Relaxed crystal structures

KNaCu2O4 (Pmmn), relaxed in r2SCAN+U:
{"group": "Pmmn", "origin": 2, "cell": {"a": 3.918, "b": 5.375, "c": 11.322}, "sites": [["K", "2a", 0.25, 0.25, 0.9552], ["Na", "2b", 0.25, 0.75, 0.5403], ["Cu", "2a", 0.25, 0.25, 0.263], ["Cu", "2b", 0.25, 0.75, 0.2681], ["O", "4e", 0.25, 0.9959, 0.1572], ["O", "4e", 0.25, 0.006, 0.3744]]}

K4BaCu6O12 (Cmmm), relaxed in r2SCAN+U:
{"group": "Cmmm", "cell": {"a": 5.392, "b": 34.875, "c": 4.051}, "sites": [["Ba", "2a", 0, 0, 0], ["K", "4j", 0, 0.1798, 0.5], ["K", "4i", 0, 0.3506, 0], ["Cu", "4j", 0, 0.0805, 0.5], ["Cu", "4j", 0, 0.4219, 0.5], ["Cu", "4i", 0, 0.2508, 0], ["O", "8q", 0.2413, 0.0441, 0.5], ["O", "8q", 0.2565, 0.1144, 0.5], ["O", "8p", 0.2458, 0.2149, 0]]}

K2CuNiO4 (Pmn21), relaxed in r2SCAN+U:
{"group": "Pmn2_1", "cell": {"a": 4.383, "b": 11.651, "c": 5.4}, "sites": [["K", "2a", 0, 0.0501, 0], ["K", "2a", 0, 0.4487, 0.4878], ["Cu", "2a", 0, 0.7519, 0.9903], ["Ni", "2a", 0, 0.7475, 0.4904], ["O", "2a", 0, 0.643, 0.2324], ["O", "2a", 0, 0.6465, 0.7393], ["O", "2a", 0, 0.8526, 0.2501], ["O", "2a", 0, 0.8566, 0.7398]]}

K2SrCu4O8 (Immm), relaxed in r2SCAN:
{"group": "Immm", "cell": {"a": 3.736, "b": 5.366, "c": 22.887}, "sites": [["Sr", "2b", 0, 0.5, 0.5], ["K", "4i", 0, 0, 0.2702], ["Cu", "4i", 0, 0, 0.1194], ["Cu", "4j", 0.5, 0, 0.6151], ["O", "8l", 0, 0.2391, 0.0637], ["O", "8l", 0, 0.257, 0.1706]]}

KBaCu3O6 (Cmcm), relaxed in r2SCAN+U:
{"group": "Cmcm", "cell": {"a": 3.885, "b": 34.503, "c": 5.368}, "sites": [["K", "4c", 0, 0.2644, 0.25], ["Ba", "4c", 0, 0.5813, 0.25], ["Cu", "4c", 0, 0.9984, 0.25], ["Cu", "4c", 0, 0.1638, 0.25], ["Cu", "4c", 0, 0.8385, 0.25], ["O", "8f", 0, 0.0356, 0.0104], ["O", "8f", 0, 0.127, 0.0079], ["O", "8f", 0, 0.1983, 0.994]]}

Rb2BaCu4O8 (C2/m), relaxed in r2SCAN:
{"group": "C2/m", "cell": {"a": 24.247, "b": 5.389, "c": 7.857, "beta": 99.32}, "sites": [["Ba", "2a", 0, 0, 0], ["Ba", "2d", 0, 0.5, 0.5], ["Rb", "4i", 0.2726, 0, 0.3862], ["Rb", "4i", 0.2716, 0, 0.8859], ["Cu", "4i", 0.1174, 0, 0.3132], ["Cu", "4i", 0.1171, 0, 0.804], ["Cu", "4i", 0.6164, 0, 0.303], ["Cu", "4i", 0.6162, 0, 0.8134], ["O", "8j", 0.0658, 0.2489, 0.2833], ["O", "8j", 0.0656, 0.2489, 0.7824], ["O", "8j", 0.1679, 0.2515, 0.3329], ["O", "8j", 0.1676, 0.2516, 0.8348]]}

Na2BaCu4O8 (Immm), relaxed in r2SCAN:
{"group": "Immm", "cell": {"a": 3.709, "b": 5.325, "c": 22.161}, "sites": [["Ba", "2b", 0, 0.5, 0.5], ["Na", "4i", 0, 0, 0.2697], ["Cu", "4i", 0, 0, 0.1307], ["Cu", "4j", 0.5, 0, 0.6269], ["O", "8l", 0, 0.2426, 0.0734], ["O", "8l", 0, 0.2577, 0.1844]]}

KBaCu3O6 (Immm), relaxed in r2SCAN+U:
{"group": "Immm", "cell": {"a": 3.882, "b": 5.359, "c": 34.552}, "sites": [["K", "4i", 0, 0, 0.2644], ["Ba", "4j", 0.5, 0, 0.0814], ["Cu", "2a", 0, 0, 0], ["Cu", "2d", 0.5, 0, 0.5], ["Cu", "4i", 0, 0, 0.1638], ["Cu", "4j", 0.5, 0, 0.6615], ["O", "8l", 0, 0.2471, 0.0357], ["O", "8l", 0, 0.2419, 0.1271], ["O", "8l", 0, 0.2561, 0.1983]]}

KNaBaCu4O8 (Pmmn), relaxed in r2SCAN:
{"group": "Pmmn", "origin": 2, "cell": {"a": 3.829, "b": 5.35, "c": 22.668}, "sites": [["K", "2a", 0.25, 0.25, 0.9785], ["Na", "2a", 0.25, 0.25, 0.5199], ["Ba", "2b", 0.25, 0.75, 0.742], ["Cu", "2a", 0.25, 0.25, 0.1318], ["Cu", "2b", 0.25, 0.75, 0.1353], ["Cu", "2a", 0.25, 0.25, 0.3843], ["Cu", "2b", 0.25, 0.75, 0.3805], ["O", "4e", 0.25, 0.9943, 0.0795], ["O", "4e", 0.25, 0.0076, 0.1876], ["O", "4e", 0.25, 0.008, 0.3284], ["O", "4e", 0.25, 0.9921, 0.4366]]}

KNaBaCu4O8 (Pmmn), relaxed in r2SCAN+U:
{"group": "Pmmn", "origin": 2, "cell": {"a": 3.824, "b": 5.357, "c": 22.678}, "sites": [["K", "2a", 0.25, 0.25, 0.9786], ["Na", "2a", 0.25, 0.25, 0.5198], ["Ba", "2b", 0.25, 0.75, 0.742], ["Cu", "2a", 0.25, 0.25, 0.1318], ["Cu", "2b", 0.25, 0.75, 0.1353], ["Cu", "2a", 0.25, 0.25, 0.3843], ["Cu", "2b", 0.25, 0.75, 0.3805], ["O", "4e", 0.25, 0.9942, 0.0793], ["O", "4e", 0.25, 0.0077, 0.1878], ["O", "4e", 0.25, 0.0081, 0.3282], ["O", "4e", 0.25, 0.9918, 0.4368]]}

KNaBaCu4O8 (P21/m), relaxed in r2SCAN+U:
{"group": "P2_1/m", "cell": {"a": 7.348, "b": 5.363, "c": 22.934, "beta": 90.01}, "sites": [["K", "2e", 0.1254, 0.25, 0.9796], ["K", "2e", 0.6248, 0.25, 0.9806], ["Na", "2e", 0.1253, 0.25, 0.5189], ["Na", "2e", 0.6244, 0.25, 0.5179], ["Ba", "2e", 0.3748, 0.25, 0.258], ["Ba", "2e", 0.1245, 0.25, 0.7421], ["Cu", "2e", 0.1203, 0.25, 0.1326], ["Cu", "2e", 0.6298, 0.25, 0.1329], ["Cu", "2e", 0.8694, 0.25, 0.8664], ["Cu", "2e", 0.3805, 0.25, 0.866], ["Cu", "2e", 0.1198, 0.25, 0.3835], ["Cu", "2e", 0.6304, 0.25, 0.3832], ["Cu", "2e", 0.87, 0.25, 0.618], ["Cu", "2e", 0.3799, 0.25, 0.6183], ["O", "4f", 0.1259, 0.998, 0.0795], ["O", "4f", 0.624, 0.9979, 0.0798], ["O", "4f", 0.1247, 0.0013, 0.1868], ["O", "4f", 0.6255, 0.0013, 0.1871], ["O", "4f", 0.1245, 0.0018, 0.3291], ["O", "4f", 0.6257, 0.0018, 0.3288], ["O", "4f", 0.1251, 0.9955, 0.4366], ["O", "4f", 0.625, 0.9954, 0.4362]]}

KNaBaCu4O8 (Amm2), relaxed in r2SCAN+U:
{"group": "Amm2", "cell": {"a": 5.682, "b": 7.137, "c": 10.813}, "sites": [["Ba", "2a", 0, 0, 0.285], ["K", "2a", 0, 0, 0.9803], ["Na", "2a", 0, 0, 0.6376], ["Cu", "4e", 0.5, 0.2583, 0.0224], ["Cu", "4e", 0.5, 0.2536, 0.2715], ["O", "8f", 0.2821, 0.2521, 0.147], ["O", "8f", 0.287, 0.241, 0.3968]]}

KNaBaCu4O8 (Fmm2), relaxed in r2SCAN+U:
{"group": "Fmm2", "cell": {"a": 11.375, "b": 7.138, "c": 10.813}, "sites": [["Ba", "4a", 0, 0, 0.285], ["K", "4a", 0, 0, 0.9797], ["Na", "4a", 0, 0, 0.6384], ["Cu", "8b", 0.25, 0.25, 0.0201], ["Cu", "8b", 0.25, 0.25, 0.269], ["O", "16e", 0.141, 0.2464, 0.1447], ["O", "16e", 0.1437, 0.2429, 0.3945]]}
